Relaxed surfaces of SrSiAgLiS4 (I-4)

Miller indices refer to the conventional cell with roughly a = 6.6 Å, c = 7.5 Å. A slab's termination, or an adsorbate's site, needn't be the most stable one. Unless it was free, the lattice is the bulk crystal's, which may come from another functional.

A (100) slab (4 Ag, 4 Li, 16 S, 4 Si and 4 Sr atoms), relaxed in r2SCAN+rVV10:
32
Lattice="6.5845 0 0 0 7.6796 0 0 0 27.8799" pbc="T T F"
S 1.124 2.431 7.65
S 5.598 5.285 7.681
Si 0.069 3.869 8.802
Sr 0.05 0 9.143
Ag 3.125 2.358 9.056
Li 3.702 5.198 9.103
S 5.291 2.752 10.121
S 1.434 4.953 10.099
S 4.501 6.503 11.018
S 1.951 1.195 11.179
Li 6.499 1.997 12.244
Ag 0.07 5.739 12.192
Si 3.281 0 12.315
Sr 3.276 3.834 12.366
S 4.561 1.217 13.497
S 2.132 6.444 13.607
S 1.16 2.604 14.273
S 5.315 5.057 14.383
Sr 0.016 7.674 15.514
Si 0.012 3.84 15.565
Li 3.377 5.837 15.636
Ag 3.222 1.899 15.688
S 1.342 5.035 16.701
S 5.376 2.663 16.862
S 1.859 1.113 17.781
S 4.585 6.592 17.759
Sr 3.243 3.84 18.737
Li 6.175 1.358 18.777
Ag 0.167 6.198 18.824
Si 3.224 0.029 19.078
S 4.279 1.445 20.199
S 2.168 6.27 20.23

A (001) slab (6 Ag, 6 Li, 24 S, 6 Si and 6 Sr atoms), relaxed in r2SCAN+rVV10 with the first 20 atoms held:
48
Lattice="9.3118 0 0 0 9.3118 0 0 0 26.9194" pbc="T T F"
Li 2.328 2.328 11.54
Ag 6.984 2.328 11.54
Ag 2.328 6.984 11.54
Li 6.984 6.984 11.54
S 4.571 1.756 12.264
S 0.085 2.9 12.264
S 9.227 6.412 12.264
S 4.741 7.556 12.264
Sr 0 0 13.46
Si 4.656 0 13.46
Si 0 4.656 13.46
Sr 4.656 4.656 13.46
S 6.412 0.085 14.656
S 7.556 4.571 14.656
S 1.756 4.741 14.656
S 2.9 9.227 14.656
Ag 2.328 2.328 15.38
Li 6.984 2.328 15.38
Li 2.328 6.984 15.38
Ag 6.984 6.984 15.38
Ag 2.328 2.328 8.338
S 0.006 1.772 8.354
S 4.65 2.884 8.354
S 4.605 6.539 8.39
S 0.05 7.429 8.39
Li 2.328 6.984 8.584
Si 4.584 4.719 9.461
Si 0.072 9.249 9.461
Sr 4.856 0.042 9.748
Sr 9.112 4.614 9.748
S 1.852 0.031 10.687
S 2.804 4.625 10.687
S 6.3 4.718 10.785
S 7.668 9.25 10.785
S 4.567 6.331 16.09
S 0.089 7.637 16.09
S 0.003 1.838 16.351
S 4.653 2.818 16.351
Sr 9.052 4.817 17.222
Sr 4.916 9.151 17.222
Si 4.712 4.673 17.485
Si 9.256 9.295 17.485
Li 2.328 2.328 18.09
S 1.868 0.002 18.553
S 2.788 4.654 18.553
S 6.42 4.82 18.605
Ag 2.328 6.984 18.623
S 7.548 9.148 18.605

A (101) slab (6 Ag, 6 Li, 24 S, 6 Si and 6 Sr atoms), relaxed in r2SCAN+rVV10 with the first 20 atoms held:
48
Lattice="6.5845 0 0 0 10.1159 0 0 0 30.396" pbc="T T F"
Sr 3.292 0.772 12.699
Sr 0 5.83 12.699
S 4.474 3.626 13.431
S 1.182 8.684 13.431
Ag 0 2.23 13.948
Ag 3.292 7.288 13.948
S 5.283 0.306 15.079
S 1.991 5.364 15.079
Si 3.292 3.687 15.198
Si 0 8.745 15.198
S 2.111 1.932 15.408
S 5.403 6.99 15.408
Li 3.292 0.087 16.448
Li 0 5.145 16.448
S 4.594 3.826 16.873
S 1.302 8.884 16.873
Sr 0 1.544 17.697
Sr 3.292 6.602 17.697
S 1.182 4.399 18.43
S 4.474 9.456 18.43
Sr 0.02 0.044 8.183
S 1.066 2.793 8.301
S 4.521 8.099 8.341
Ag 6.408 6.81 9.255
Ag 3.129 1.963 9.382
Si 6.582 3.003 10.133
S 5.294 4.648 10.111
Si 3.304 7.996 10.104
S 2.029 6.312 10.225
S 2.025 9.711 10.173
S 5.29 1.276 10.402
Li 3.254 4.469 11.342
Li 6.547 9.445 11.529
S 1.329 3.026 11.813
S 4.574 8.068 11.832
Ag 3.295 2.99 18.897
Ag 6.43 7.877 18.924
S 1.861 0.973 19.975
S 5.191 5.975 20.147
S 2.007 7.721 20.247
Si 3.215 9.432 20.185
S 5.446 2.603 20.343
Si 0.043 4.422 20.255
Li 6.212 0.234 20.781
Li 3.074 6.001 21.329
S 1.318 4.444 21.96
S 4.292 9.65 21.99
Sr 3.221 2.238 22.113

A (121) slab (4 Ag, 4 Li, 16 S, 4 Si and 4 Sr atoms), relaxed in r2SCAN+rVV10 with the first 13 atoms held:
32
Lattice="6.035 0 0 -1.2942 10.0328 0 0 0 25.7257" pbc="T T F"
Sr 4.741 5.711 11.137
S 1.471 9.92 11.359
S 1.704 6.489 11.64
Ag 4.166 2.007 11.824
S 0.453 3.138 11.771
Si 2.298 8.335 12.512
S 4.413 8.547 12.527
Li 1.723 4.631 13.199
Sr 1.149 0.927 13.886
S 3.915 5.135 14.109
S 4.147 1.704 14.39
S 1.602 8.386 14.52
Ag -0.72 7.255 14.574
Li 4.193 5.426 7.976
S 0.325 4.721 8.617
Sr 3.826 0.424 8.725
S 3.98 7.767 8.701
S 0.7 1.205 8.783
Ag 1.936 6.526 9.019
S 3.281 3.334 9.648
Si 1.151 3.073 9.725
Li -0.717 9.199 10.301
S 0.788 3.753 15.244
Si 4.708 3.557 15.318
Li 2.892 9.963 16.126
Sr 2.339 6.055 16.556
S 0.489 0.392 16.944
Ag 2.087 2.23 17.015
S -0.69 6.875 17.205
S 4.036 3.646 17.32
Si 0.194 8.699 17.45
S 2.098 8.725 18.117
